Relaxed structures from a DFT study of the aqueous equilibrium [RuO(H2O)5]²⁺ + NH3 ⇌ [RuO(NH3)(H2O)4]²⁺ + H2O

They can include metastable forms and fragments. Learned potentials proposed many of the starting structures.

A dissolved species (11 H, 1 N, 5 O and 1 Ru atoms, charge +2, triplet), relaxed in B3LYP-D4 in a continuum of water:
18
pbc="F F F"
Ru -0.262 0.025 -0.325
N -1.625 0.369 1.2
H -2.198 1.2 1.021
H -2.268 -0.418 1.336
H -1.14 0.521 2.091
O -1.504 -0.049 -1.544
O -0.01 2.079 -0.572
O 1.325 0.128 1.196
O -0.297 -2.015 0.061
O 1.276 -0.27 -1.795
H 0.107 2.602 0.242
H 0.738 2.31 -1.152
H 2.083 0.701 0.99
H 1.699 -0.727 1.47
H -1.156 -2.403 0.31
H 0.041 -2.559 -0.674
H 1.062 -0.962 -2.446
H 2.129 -0.533 -1.407

A dissolved species (11 H, 1 N, 5 O and 1 Ru atoms, charge +2, triplet), relaxed in B3LYP-D4 in a continuum of water:
18
pbc="F F F"
Ru 0.259 0.274 0.211
N -1.46 1.309 -0.321
H -1.243 2.138 -0.884
H -2.099 0.729 -0.875
H -1.983 1.629 0.502
O 0.985 1.699 0.901
O 1.057 0.667 -1.675
O -0.549 -0.268 2.068
O -0.668 -1.56 -0.575
O 1.9 -0.997 0.662
H 0.481 0.434 -2.425
H 1.91 0.229 -1.847
H -1.089 0.417 2.502
H -1.117 -1.059 2.016
H -0.057 -2.307 -0.692
H -1.169 -1.492 -1.405
H 2.102 -1.075 1.612
H 2.74 -0.767 0.227

A dissolved species (11 H, 1 N, 5 O and 1 Ru atoms, charge +2, triplet), relaxed in B3LYP-D4 in a continuum of water:
18
pbc="F F F"
Ru -0.231 0.176 -0.432
N 1.654 0.993 -0.727
H 2.294 0.734 0.032
H 2.077 0.669 -1.603
H 1.628 2.017 -0.764
O -0.847 0.911 -1.887
O -2.106 -0.732 0.016
O 0.575 -0.766 1.388
O 0.371 -1.538 -1.46
O -0.766 1.827 0.726
H 0.076 -1.538 1.707
H -2.472 -0.496 0.887
H -0.285 -2.258 -1.473
H 1.2 -1.937 -1.14
H -1.611 1.728 1.201
H -0.11 2.091 1.397
H 0.67 -0.177 2.156
H -2.117 -1.704 -0.023

A dissolved species (11 H, 1 N, 5 O and 1 Ru atoms, charge +2, triplet), relaxed in B3LYP-D4 in a continuum of water:
18
pbc="F F F"
Ru -0.332 0.293 -0.245
N 0.166 -1.414 -1.313
H -0.33 -1.447 -2.209
H -0.071 -2.273 -0.805
H 1.17 -1.45 -1.523
O -1.803 -0.723 0.847
O 1.197 1.384 -1.179
O -1.495 0.814 -1.431
O 1.158 -0.32 1.248
O -0.682 1.99 0.993
H -1.46 -1.145 1.656
H -1.001 1.788 1.89
H 1.203 -1.26 1.494
H -2.276 -1.423 0.362
H 1.255 1.255 -2.143
H 2.084 1.184 -0.829
H 1.128 0.174 2.085
H 0.089 2.573 1.103

A dissolved species (11 H, 1 N, 5 O and 1 Ru atoms, charge +2, singlet), relaxed in B3LYP-D4 in a continuum of water:
18
pbc="F F F"
Ru -0.232 -0.176 -0.182
N -1.759 0.774 0.838
H -2.562 0.946 0.224
H -2.093 0.202 1.622
H -1.475 1.681 1.225
O -1.355 -0.255 -1.633
O 1.316 -1.149 -1.285
O -0.607 -1.69 0.788
O 1.14 0.35 1.39
O 0.572 1.628 -0.86
H -0.938 -0.666 -2.416
H 2.151 -1.243 -0.794
H 1.093 -2.044 -1.597
H -0.049 -2.449 0.523
H 1.99 -0.124 1.358
H 0.797 0.226 2.292
H 1.476 1.587 -1.222
H 0.536 2.403 -0.271

A dissolved species (11 H, 1 N, 5 O and 1 Ru atoms, charge +2, singlet), relaxed in B3LYP-D4 in a continuum of water:
18
pbc="F F F"
Ru 0.039 0.277 -0.237
N 1.978 -0.319 -0.633
H 2.186 -1.261 -0.285
H 2.162 -0.321 -1.642
H 2.656 0.32 -0.203
O 0.712 1.843 0.445
O -1.929 0.989 0.191
O -0.133 0.596 -2.04
O 0.181 -0.513 1.756
O -0.696 -1.66 -0.467
H -0.006 2.446 0.724
H -2.571 0.903 -0.536
H -2.345 0.558 0.959
H -1.016 0.924 -2.302
H -0.511 -0.197 2.364
H 1.029 -0.355 2.207
H -1.594 -1.822 -0.125
H -0.142 -2.407 -0.177

A dissolved species (11 H, 1 N, 5 O and 1 Ru atoms, charge +2, singlet), relaxed in B3LYP-D4 in a continuum of water:
18
pbc="F F F"
Ru 0.158 0.265 0.201
N -1.398 0.149 1.554
H -1.119 -0.373 2.392
H -1.689 1.083 1.861
H -2.229 -0.316 1.171
O 1.227 -0.467 1.505
O -0.204 -1.728 -0.492
O 0.218 2.071 0.519
O 1.768 0.5 -1.187
O -1.162 0.58 -1.393
H 2.159 -0.583 1.234
H -0.593 -2.349 0.148
H 0.58 -2.17 -0.861
H 0.932 2.498 0.004
H 2.624 0.109 -0.937
H 1.577 0.16 -2.079
H -2.04 0.16 -1.357
H -0.807 0.41 -2.284

A dissolved species (11 H, 1 N, 5 O and 1 Ru atoms, charge +2, singlet), relaxed in B3LYP-D4 in a continuum of water:
18
pbc="F F F"
Ru -0.036 0.377 -0.073
N -1.973 -0.31 -0.319
H -2.186 -1.09 0.312
H -2.649 0.435 -0.115
H -2.169 -0.64 -1.271
O 0.194 0.721 -1.863
O 0.082 -0.436 1.847
O -0.762 1.921 0.601
O 1.915 1.198 0.208
O 0.722 -1.591 -0.453
H 0.285 -2.089 -1.166
H -0.065 2.538 0.906
H 2.478 0.715 0.838
H -0.526 0.405 -2.443
H 0.975 -0.536 2.224
H 1.675 -1.613 -0.651
H 2.433 1.263 -0.613
H -0.394 -1.266 2.031

A dissolved species with 12 outer waters (35 H, 1 N, 17 O and 1 Ru atoms, charge +2, triplet), relaxed in B3LYP-D4 in a continuum of water:
54
pbc="F F F"
Ru -0.645 0.701 -2.041
N 0.899 1.976 -2.647
H 1.692 1.982 -1.996
H 1.262 1.705 -3.565
H 0.569 2.942 -2.728
O -1.565 1.171 -3.454
O -2.179 -0.61 -1.386
O 0.437 0.047 -0.248
O 0.324 -0.874 -2.997
O -1.42 2.218 -0.844
H 0.713 -0.907 -0.212
H -2.521 -0.332 -0.497
H -0.026 -1.74 -2.644
H 1.302 -0.845 -2.788
H -2.026 1.824 -0.154
H -0.693 2.697 -0.355
H 0.001 0.204 0.639
H -1.846 -1.544 -1.343
O 0.994 2.389 2.991
H 0.763 2.977 3.726
H 0.81 2.898 2.165
O 2.706 1.518 -0.236
H 3.165 1.535 0.637
H 1.939 0.914 -0.104
O 2.923 -0.569 -2.39
H 3.408 -1.369 -2.137
H 3.046 0.052 -1.646
O 0.661 3.367 0.432
H 0.816 4.302 0.229
H 1.47 2.888 0.134
O 3.623 1.697 2.372
H 3.856 0.854 2.79
H 2.729 1.918 2.722
O 1.071 -2.532 0.243
H 1.983 -2.844 0.145
H 0.875 -2.547 1.211
O 0.358 -2.295 2.899
H -0.321 -2.915 3.211
H 1.077 -2.364 3.548
O -0.814 -2.889 -1.685
H -1.077 -3.794 -1.982
H -0.165 -2.984 -0.951
O -2.823 0.714 0.837
H -3.678 0.872 1.304
H -2.129 0.533 1.515
O -0.547 0.255 2.222
H -0.234 -0.602 2.587
H -0.02 0.972 2.647
O -5.253 1.166 2.021
H -5.552 0.445 2.597
H -5.275 1.954 2.587
O -1.613 -5.344 -2.601
H -0.884 -5.951 -2.806
H -2.167 -5.834 -1.973
